Relaxed structures from a DFT study of interstitial Fe at the 30° Shockley partial in Si (Fd-3m)

They can include metastable forms and reference structures, such as a clean host or a free molecule. Learned potentials proposed many of the starting structures, and made any amorphous part.

The defect in the dipole's cell (FeSi576, charge -2, net moment 1.8 μB), relaxed in r2SCAN:
577
Lattice="20.5541 -18.8822 0.9265 19.5229 18.8822 -0.7957 0 0 15.3992" pbc="T T T"
Si 11.988 9.025 -0.314
Si 27.561 9.835 -0.278
Si 16.496 5.885 -0.154
Si 25.376 6.685 -0.189
Si 25.355 9.03 -0.197
Si 14.229 9.807 -0.205
Si 14.254 12.174 -0.183
Si 16.549 3.529 -0.085
Si 23.22 3.535 -0.077
Si 23.168 5.888 -0.133
Si 18.721 6.666 -0.127
Si 18.702 9.023 -0.142
Si 20.926 9.807 -0.14
Si 20.935 12.163 -0.11
Si 23.155 12.949 -0.137
Si 16.495 12.952 -0.119
Si 23.191 15.305 -0.069
Si 21.016 2.741 -0.049
Si 16.553 15.312 -0.044
Si 18.796 16.106 -0.021
Si 12.383 -0.413 0.145
Si 18.927 -0.397 0.091
Si 14.555 0.386 0.075
Si 21.135 0.388 0.077
Si 19.057 -2.75 0.189
Si 12.428 -2.779 0.269
Si 25.764 -2.733 0.269
Si 28.09 -6.656 0.412
Si 10.288 -6.032 0.431
Si 10.287 -3.724 0.435
Si 8.046 -6.718 0.548
Si 30.324 -5.828 0.517
Si 30.325 -3.433 0.478
Si 5.875 -2.772 0.668
Si 32.612 -2.744 0.813
Si 5.951 -0.392 0.846
Si 3.786 0.408 0.937
Si 39.543 -0.408 1.064
Si 37.35 0.395 1.115
Si 32.932 -0.411 1.176
Si 4.061 2.763 1.16
Si 6.331 3.528 1.243
Si 6.376 5.892 1.32
Si 33.091 3.606 1.409
Si 33.137 5.945 1.453
Si 8.625 6.646 1.519
Si 30.883 2.901 1.578
Si 28.686 6.736 1.575
Si 28.683 9.07 1.618
Si 10.873 9.839 1.584
Si 9.188 -0.624 1.717
Si 10.949 2.691 1.679
Si 13.132 5.875 1.68
Si 26.495 5.906 1.72
Si 15.352 9.027 1.734
Si 24.25 9.8 1.744
Si 30.965 0.603 1.793
Si 24.351 2.757 1.842
Si 13.173 3.513 1.762
Si 26.543 3.562 1.777
Si 19.839 5.88 1.806
Si 15.363 6.665 1.756
Si 22.056 6.665 1.795
Si 22.033 9.017 1.781
Si 17.584 9.808 1.779
Si 24.251 12.149 1.77
Si 17.601 12.168 1.808
Si 19.831 12.953 1.824
Si 28.884 -0.35 1.927
Si 17.679 2.741 1.862
Si 19.896 3.525 1.867
Si 19.883 15.31 1.896
Si 22.109 16.106 1.88
Si 15.603 -0.403 2.046
Si 22.305 -0.392 1.995
Si 11.249 0.366 2.042
Si 17.808 0.39 2.009
Si 24.515 0.409 1.961
Si 17.953 -16.116 2.085
Si 20.181 -15.321 2.072
Si 20.236 -12.963 2.147
Si 20.192 -3.531 2.122
Si 15.732 -2.755 2.134
Si 22.41 -2.746 2.132
Si 15.821 -12.154 2.189
Si 22.467 -12.178 2.167
Si 15.826 -9.805 2.223
Si 22.489 -9.818 2.2
Si 18.041 -9.023 2.191
Si 24.722 -9.036 2.25
Si 18.024 -6.671 2.183
Si 24.717 -6.671 2.23
Si 13.575 -5.905 2.242
Si 20.241 -5.886 2.176
Si 13.533 -3.553 2.195
Si 26.92 -3.506 2.234
Si 11.387 -9.06 2.338
Si 26.947 -5.874 2.309
Si 9.171 -2.884 2.327
Si 29.143 -2.675 2.346
Si 29.198 -9.854 2.406
Si 11.377 -6.723 2.367
Si 31.444 -6.662 2.474
Si 6.94 -5.954 2.495
Si 6.961 -3.616 2.543
Si 33.694 -5.911 2.661
Si 33.737 -3.547 2.739
Si 7.256 0.364 2.696
Si 36.002 -2.772 2.814
Si 2.714 -0.407 2.855
Si 0.523 0.397 2.905
Si 36.255 -0.413 3.032
Si 34.077 0.391 3.104
Si 7.477 2.704 3.151
Si 34.165 2.766 3.288
Fe 29.745 1.622 3.356
Si 32.052 6.738 3.399
Si 9.748 3.431 3.536
Si 29.755 3.825 3.525
Si 9.751 5.822 3.477
Si 29.804 6.097 3.511
Si 11.988 9.025 3.535
Si 11.986 6.646 3.579
Si 14.226 9.81 3.648
Si 27.578 9.815 3.576
Si 14.316 2.732 3.727
Si 27.641 2.811 3.696
Si 16.49 5.88 3.696
Si 23.179 5.882 3.716
Si 18.716 6.664 3.723
Si 25.392 6.671 3.664
Si 18.701 9.021 3.706
Si 25.365 9.022 3.657
Si 20.925 9.807 3.709
Si 14.247 12.179 3.673
Si 20.941 12.164 3.737
Si 16.488 12.954 3.736
Si 23.163 12.951 3.711
Si 21.03 2.742 3.8
Si 16.542 3.523 3.765
Si 23.238 3.528 3.772
Si 16.541 15.314 3.812
Si 23.212 15.309 3.776
Si 18.781 16.105 3.834
Si 18.965 -0.396 3.924
Si 25.647 -0.341 3.916
Si 21.17 0.389 3.906
Si 21.268 -16.117 3.989
Si 16.857 -15.32 4.03
Si 23.512 -15.324 4.018
Si 19.065 -2.749 4.035
Si 12.232 -0.431 4.05
Si 14.445 0.383 3.953
Si 27.887 0.372 3.965
Si 16.907 -12.962 4.1
Si 23.573 -12.965 4.095
Si 19.129 -12.174 4.08
Si 19.147 -9.816 4.113
Si 21.372 -9.03 4.121
Si 21.362 -6.67 4.109
Si 16.911 -5.889 4.109
Si 23.589 -5.884 4.14
Si 16.858 -3.538 4.058
Si 23.553 -3.521 4.078
Si 12.42 -2.776 4.126
Si 25.779 -2.711 4.124
Si 25.816 -12.191 4.162
Si 12.518 -9.817 4.234
Si 25.843 -9.823 4.187
Si 14.721 -9.019 4.159
Si 14.701 -6.673 4.155
Si 28.082 -9.041 4.303
Si 28.088 -6.662 4.26
Si 10.245 -5.913 4.289
Si 10.228 -3.553 4.3
Si 30.334 -3.457 4.332
Si 8.044 -6.722 4.402
Si 30.327 -5.843 4.365
Si 5.916 -2.792 4.51
Si 6.131 -0.43 4.634
Si 32.618 -2.745 4.663
Si 3.922 0.39 4.741
Si 39.481 -0.408 4.946
Si 32.918 -0.405 4.986
Si 37.285 0.394 5.008
Si 30.809 0.529 4.973
Si 4.08 2.754 4.999
Si 6.344 3.517 5.077
Si 33.072 3.591 5.226
Si 6.384 5.885 5.161
Si 33.123 5.933 5.307
Si 30.868 2.823 5.362
Si 8.63 6.644 5.364
Si 10.873 9.836 5.435
Si 10.922 2.677 5.544
Si 13.123 5.865 5.532
Si 28.69 6.724 5.492
Si 28.684 9.061 5.495
Si 13.158 3.498 5.616
Si 26.548 3.528 5.633
Si 26.497 5.884 5.584
Si 15.357 6.657 5.605
Si 22.058 6.663 5.639
Si 15.35 9.02 5.581
Si 22.033 9.015 5.629
Si 17.584 9.803 5.627
Si 24.249 9.797 5.592
Si 24.247 12.145 5.623
Si 17.683 2.742 5.706
Si 24.345 2.746 5.71
Si 19.898 3.526 5.711
Si 19.841 5.88 5.652
Si 17.605 12.163 5.653
Si 19.835 12.951 5.669
Si 19.89 15.309 5.737
Si 22.118 16.107 5.719
Si 17.832 0.39 5.828
Si 24.475 0.393 5.823
Si 17.936 -16.118 5.94
Si 20.168 -15.323 5.926
Si 28.948 -0.507 5.913
Si 15.636 -0.404 5.85
Si 22.272 -0.4 5.853
Si 20.227 -12.966 5.998
Si 15.81 -12.164 6.04
Si 22.458 -12.181 6.019
Si 22.481 -9.823 6.05
Si 18.036 -9.03 6.043
Si 18.018 -6.676 6.036
Si 20.236 -5.892 6.028
Si 13.539 -3.557 6.044
Si 20.184 -3.537 5.971
Si 15.737 -2.757 5.975
Si 22.401 -2.753 5.98
Si 11.096 0.347 5.99
Si 15.82 -9.813 6.075
Si 24.714 -9.047 6.101
Si 24.706 -6.687 6.08
Si 13.579 -5.909 6.085
Si 26.902 -3.548 6.086
Si 11.387 -9.066 6.166
Si 11.38 -6.73 6.169
Si 26.935 -5.905 6.16
Si 29.146 -2.806 6.232
Si 29.198 -9.856 6.254
Si 31.44 -6.666 6.329
Si 6.933 -5.957 6.349
Si 9.145 -2.872 6.305
Si 6.943 -3.62 6.422
Si 33.686 -5.903 6.52
Si 33.727 -3.535 6.601
Si 2.772 -0.406 6.65
Si 7.095 0.393 6.647
Si 35.988 -2.767 6.673
Si 0.577 0.396 6.711
Si 36.135 -0.401 6.917
Si 9.146 -0.62 6.961
Si 33.918 0.41 6.999
Si 7.449 2.723 7.021
Si 34.126 2.774 7.134
Si 9.744 5.827 7.331
Si 32.016 6.71 7.256
Si 9.733 3.44 7.392
Si 29.823 3.551 7.355
Si 29.812 5.908 7.378
Si 11.983 6.644 7.43
Si 11.989 9.022 7.386
Si 27.562 9.828 7.425
Si 16.495 5.884 7.544
Si 25.38 6.67 7.51
Si 25.358 9.019 7.507
Si 14.228 9.805 7.495
Si 14.254 12.172 7.517
Si 14.329 2.732 7.573
Si 27.646 2.745 7.56
Si 16.549 3.528 7.612
Si 23.22 3.529 7.622
Si 23.169 5.882 7.567
Si 18.72 6.665 7.57
Si 18.702 9.022 7.555
Si 20.925 9.806 7.558
Si 20.936 12.162 7.587
Si 23.155 12.949 7.561
Si 16.496 12.951 7.579
Si 23.192 15.305 7.629
Si 27.788 0.393 7.731
Si 21.014 2.74 7.651
Si 16.555 15.31 7.652
Si 18.797 16.105 7.677
Si 21.28 -16.118 7.83
Si 12.383 -0.414 7.843
Si 18.924 -0.4 7.781
Si 25.592 -0.407 7.762
Si 14.555 0.386 7.771
Si 21.131 0.386 7.759
Si 16.835 -15.325 7.881
Si 23.522 -15.327 7.858
Si 23.577 -12.969 7.938
Si 19.122 -12.18 7.931
Si 16.847 -3.54 7.909
Si 23.528 -3.543 7.926
Si 19.055 -2.753 7.885
Si 16.898 -12.966 7.952
Si 25.82 -12.2 8.007
Si 19.142 -9.823 7.963
Si 25.841 -9.832 8.036
Si 14.705 -9.037 8.01
Si 21.366 -9.039 7.972
Si 14.685 -6.686 8.008
Si 21.353 -6.681 7.959
Si 16.897 -5.895 7.96
Si 23.578 -5.901 7.99
Si 12.427 -2.78 7.968
Si 25.751 -2.758 7.97
Si 12.49 -9.824 8.086
Si 28.083 -6.674 8.116
Si 10.288 -6.033 8.131
Si 10.286 -3.725 8.135
Si 28.08 -9.051 8.156
Si 8.046 -6.723 8.249
Si 30.328 -5.879 8.238
Si 30.337 -3.506 8.204
Si 5.876 -2.772 8.366
Si 32.596 -2.728 8.53
Si 5.954 -0.392 8.542
Si 3.79 0.408 8.631
Si 39.543 -0.409 8.755
Si 37.35 0.394 8.801
Si 4.061 2.763 8.858
Si 6.331 3.527 8.943
Si 32.8 -0.377 8.952
Si 6.375 5.89 9.02
Si 33.098 3.6 9.111
Si 33.123 5.941 9.162
Si 8.625 6.643 9.22
Si 30.886 2.873 9.323
Si 28.688 6.725 9.295
Si 28.681 9.062 9.323
Si 10.877 9.822 9.292
Si 9.188 -0.623 9.417
Si 10.949 2.691 9.378
Si 13.133 5.874 9.38
Si 26.495 5.894 9.427
Si 15.353 9.024 9.432
Si 24.248 9.801 9.441
Si 24.338 2.743 9.55
Si 13.173 3.512 9.461
Si 26.538 3.538 9.484
Si 19.837 5.879 9.504
Si 15.364 6.663 9.454
Si 22.054 6.664 9.491
Si 22.032 9.017 9.479
Si 17.585 9.806 9.477
Si 24.25 12.15 9.468
Si 17.604 12.165 9.505
Si 19.833 12.952 9.521
Si 17.675 2.74 9.56
Si 19.891 3.525 9.565
Si 19.886 15.309 9.593
Si 22.111 16.106 9.577
Si 15.601 -0.404 9.742
Si 22.256 -0.404 9.692
Si 28.815 -0.389 9.698
Si 11.25 0.366 9.741
Si 17.806 0.388 9.703
Si 24.453 0.388 9.661
Si 17.948 -16.119 9.777
Si 20.177 -15.324 9.768
Si 20.233 -12.966 9.844
Si 20.178 -3.54 9.821
Si 15.731 -2.757 9.832
Si 22.394 -2.757 9.83
Si 15.812 -12.163 9.893
Si 22.464 -12.183 9.866
Si 15.819 -9.813 9.924
Si 22.484 -9.824 9.899
Si 18.035 -9.031 9.891
Si 24.717 -9.045 9.95
Si 18.016 -6.678 9.883
Si 24.707 -6.683 9.931
Si 13.573 -5.908 9.942
Si 20.233 -5.894 9.876
Si 13.532 -3.555 9.894
Si 26.897 -3.534 9.937
Si 11.384 -9.065 10.039
Si 26.938 -5.896 10.013
Si 9.171 -2.883 10.027
Si 29.124 -2.719 10.034
Si 30.879 0.616 9.957
Si 29.198 -9.859 10.109
Si 11.376 -6.726 10.066
Si 31.452 -6.685 10.187
Si 6.938 -5.95 10.191
Si 6.96 -3.613 10.241
Si 33.697 -5.912 10.361
Si 33.743 -3.546 10.435
Si 7.255 0.364 10.395
Si 36.01 -2.777 10.511
Si 2.722 -0.407 10.548
Si 0.534 0.398 10.593
Si 36.282 -0.42 10.72
Si 34.114 0.381 10.795
Si 7.477 2.704 10.851
Si 34.186 2.763 10.987
Si 32.021 6.715 11.108
Si 9.749 3.43 11.236
Si 29.784 3.718 11.219
Si 9.751 5.82 11.179
Si 29.778 6.028 11.226
Si 11.991 9.017 11.242
Si 11.988 6.64 11.282
Si 14.229 9.805 11.346
Si 27.572 9.825 11.27
Si 14.316 2.731 11.427
Si 27.645 2.771 11.413
Si 16.49 5.88 11.396
Si 23.173 5.884 11.415
Si 18.716 6.664 11.422
Si 25.384 6.675 11.36
Si 18.701 9.021 11.405
Si 25.362 9.026 11.355
Si 20.924 9.808 11.407
Si 14.253 12.173 11.369
Si 20.94 12.165 11.436
Si 16.494 12.949 11.434
Si 23.162 12.954 11.408
Si 21.019 2.741 11.499
Si 16.54 3.522 11.465
Si 23.226 3.53 11.472
Si 16.549 15.308 11.508
Si 23.212 15.311 11.475
Si 18.789 16.104 11.531
Si 18.948 -0.399 11.625
Si 25.519 -0.397 11.627
Si 21.146 0.388 11.609
Si 27.693 0.403 11.583
Si 21.271 -16.116 11.684
Si 16.873 -15.318 11.73
Si 23.514 -15.323 11.716
Si 19.059 -2.752 11.736
Si 12.233 -0.431 11.749
Si 14.447 0.383 11.653
Si 16.911 -12.961 11.8
Si 23.574 -12.964 11.793
Si 19.132 -12.176 11.779
Si 19.144 -9.819 11.813
Si 21.368 -9.036 11.821
Si 21.352 -6.679 11.81
Si 16.905 -5.895 11.809
Si 23.577 -5.899 11.841
Si 16.852 -3.543 11.758
Si 23.525 -3.542 11.777
Si 12.421 -2.776 11.825
Si 25.744 -2.745 11.823
Si 25.817 -12.19 11.862
Si 12.506 -9.835 11.934
Si 25.843 -9.823 11.888
Si 14.711 -9.031 11.859
Si 14.695 -6.682 11.855
Si 28.083 -9.042 12.006
Si 28.09 -6.663 11.963
Si 10.244 -5.912 11.988
Si 10.228 -3.552 11.999
Si 30.338 -3.457 12.017
Si 8.041 -6.715 12.098
Si 30.329 -5.846 12.065
Si 5.915 -2.79 12.209
Si 6.13 -0.429 12.334
Si 32.627 -2.737 12.355
Si 3.921 0.391 12.44
Si 30.929 0.62 12.422
Si 39.508 -0.41 12.636
Si 32.985 -0.402 12.695
Si 37.324 0.396 12.688
Si 4.079 2.755 12.698
Si 6.344 3.518 12.777
Si 33.125 3.612 12.936
Si 6.384 5.886 12.862
Si 33.135 5.95 13.009
Si 30.918 2.88 13.055
Si 8.63 6.645 13.065
Si 10.873 9.84 13.136
Si 10.922 2.676 13.245
Si 13.124 5.862 13.235
Si 28.681 6.746 13.178
Si 28.678 9.077 13.186
Si 13.158 3.496 13.317
Si 26.536 3.551 13.338
Si 26.491 5.905 13.283
Si 15.358 6.657 13.306
Si 22.055 6.666 13.339
Si 15.352 9.019 13.282
Si 22.031 9.018 13.328
Si 17.585 9.803 13.328
Si 24.246 9.803 13.288
Si 24.245 12.15 13.321
Si 28.989 -0.344 13.429
Si 17.68 2.742 13.407
Si 24.337 2.75 13.405
Si 19.895 3.526 13.413
Si 19.839 5.881 13.353
Si 17.607 12.163 13.355
Si 19.836 12.951 13.37
Si 19.891 15.309 13.439
Si 22.119 16.107 13.42
Si 17.831 0.391 13.535
Si 24.431 0.396 13.539
Si 17.953 -16.116 13.638
Si 20.18 -15.319 13.625
Si 15.635 -0.403 13.553
Si 22.24 -0.401 13.56
Si 20.235 -12.961 13.697
Si 15.822 -12.156 13.739
Si 22.465 -12.174 13.718
Si 22.488 -9.815 13.75
Si 18.039 -9.027 13.743
Si 18.017 -6.674 13.736
Si 20.234 -5.892 13.729
Si 13.539 -3.557 13.743
Si 20.18 -3.538 13.673
Si 15.737 -2.756 13.676
Si 22.394 -2.753 13.684
Si 11.097 0.347 13.69
Si 15.823 -9.807 13.774
Si 24.722 -9.033 13.801
Si 24.718 -6.669 13.78
Si 13.579 -5.908 13.785
Si 26.92 -3.504 13.781
Si 11.385 -9.064 13.863
Si 11.38 -6.728 13.867
Si 26.952 -5.873 13.858
Si 29.156 -2.679 13.866
Si 29.199 -9.855 13.956
Si 31.442 -6.66 14.03
Si 6.932 -5.953 14.048
Si 9.145 -2.871 14.004
Si 6.942 -3.618 14.121
Si 33.693 -5.91 14.212
Si 33.737 -3.545 14.289
Si 7.093 0.393 14.349
Si 35.998 -2.771 14.366
Si 2.773 -0.405 14.353
Si 0.579 0.397 14.415
Si 36.2 -0.407 14.595
Si 9.145 -0.619 14.661
Si 34.017 0.422 14.665
Si 7.448 2.722 14.721
Si 34.158 2.786 14.847
Si 29.829 3.592 15.041
Si 9.744 5.827 15.031
Si 29.813 5.938 15.049
Si 32.023 6.722 14.953
Si 9.733 3.44 15.092
Si 11.983 6.646 15.13
Si 14.33 2.732 15.274
Si 27.655 2.772 15.253
Si 25.624 -0.383 15.432
Si 27.833 0.422 15.36
Si 21.283 -16.116 15.532
Si 16.859 -15.317 15.582
Si 23.525 -15.325 15.559
Si 23.58 -12.965 15.638
Si 19.132 -12.174 15.63
Si 16.849 -3.537 15.61
Si 23.541 -3.53 15.625
Si 16.911 -12.959 15.65
Si 25.823 -12.194 15.707
Si 19.149 -9.816 15.663
Si 25.846 -9.824 15.735
Si 14.708 -9.031 15.709
Si 21.373 -9.031 15.672
Si 14.687 -6.682 15.708
Si 21.361 -6.673 15.658
Si 16.899 -5.891 15.66
Si 23.586 -5.889 15.689
Si 12.493 -9.815 15.783
Si 28.084 -9.038 15.853
